Relaxed crystal structures

TmCuW2O8 (P2/c), relaxed in HSE06:
{"group": "P2/c", "cell": {"a": 4.981, "b": 5.927, "c": 10.927, "beta": 115}, "sites": [["Tm", "2e", 0, 0.1792, 0.25], ["Cu", "2f", 0.5, 0.7706, 0.25], ["W", "4g", 0.2367, 0.3236, 0.9862], ["O", "4g", 0.1517, 0.4091, 0.6096], ["O", "4g", 0.2177, 0.1443, 0.1128], ["O", "4g", 0.2653, 0.1281, 0.8686], ["O", "4g", 0.3421, 0.3911, 0.4039]]}

TmAgMo2O8 (P4/nnc), relaxed in HSE06:
{"group": "P4/nnc", "origin": 2, "cell": {"a": 5.787, "c": 9.492}, "sites": [["Ag", "2a", 0.25, 0.25, 0.25], ["Tm", "2b", 0.25, 0.25, 0.75], ["Mo", "4d", 0.25, 0.75, 0], ["O", "16k", 0.057, 0.6116, 0.1162]]}

TmAgW2O8 (P2/c), relaxed in HSE06:
{"group": "P2/c", "cell": {"a": 5.123, "b": 5.925, "c": 11.175, "beta": 115.36}, "sites": [["Tm", "2e", 0, 0.1948, 0.25], ["Ag", "2f", 0.5, 0.8109, 0.25], ["W", "4g", 0.239, 0.3252, 0.9914], ["O", "4g", 0.1369, 0.4126, 0.6063], ["O", "4g", 0.2246, 0.1552, 0.1203], ["O", "4g", 0.2439, 0.1128, 0.8811], ["O", "4g", 0.3458, 0.3959, 0.4048]]}

TmAuW2O8 (P2/c), relaxed in HSE06:
{"group": "P2/c", "cell": {"a": 5.117, "b": 5.863, "c": 11.867, "beta": 116.58}, "sites": [["Tm", "2e", 0, 0.1517, 0.25], ["Au", "2f", 0.5, 0.671, 0.25], ["W", "4g", 0.2596, 0.3244, 1.0089], ["O", "4g", 0.1512, 0.3879, 0.5847], ["O", "4g", 0.2436, 0.1655, 0.1318], ["O", "4g", 0.2297, 0.1181, 0.8952], ["O", "4g", 0.3301, 0.3878, 0.4065]]}

TmCuMo2O8 (P2/c), relaxed in HSE06:
{"group": "P2/c", "cell": {"a": 4.957, "b": 5.918, "c": 10.827, "beta": 114.36}, "sites": [["Tm", "2e", 0, 0.1973, 0.25], ["Cu", "2f", 0.5, 0.7715, 0.25], ["Mo", "4g", 0.2354, 0.3167, 0.9794], ["O", "4g", 0.14, 0.4083, 0.6151], ["O", "4g", 0.2119, 0.1477, 0.1082], ["O", "4g", 0.2728, 0.1214, 0.8648], ["O", "4g", 0.3468, 0.3913, 0.4057]]}

TmAuMo2O8 (Pmmn), relaxed in HSE06:
{"group": "Pmmn", "origin": 2, "cell": {"a": 5.755, "b": 10.682, "c": 7.06}, "sites": [["Tm", "2a", 0.25, 0.25, 0.0399], ["Au", "2b", 0.25, 0.75, 0.4646], ["Mo", "4e", 0.25, 0.5436, 0.7427], ["O", "4e", 0.25, 0.1161, 0.7997], ["O", "4e", 0.25, 0.5622, 0.4902], ["O", "8g", 0.0067, 0.6157, 0.8425]]}

TmAuW2O8 (Pmmn), no spin, relaxed in HSE06:
{"group": "Pmmn", "origin": 2, "cell": {"a": 5.775, "b": 10.723, "c": 7.06}, "sites": [["Tm", "2a", 0.25, 0.25, 0.0389], ["Au", "2b", 0.25, 0.75, 0.4623], ["W", "4e", 0.25, 0.5442, 0.7416], ["O", "4e", 0.25, 0.1163, 0.7993], ["O", "4e", 0.25, 0.5624, 0.4865], ["O", "8g", 0.0054, 0.6165, 0.8427]]}
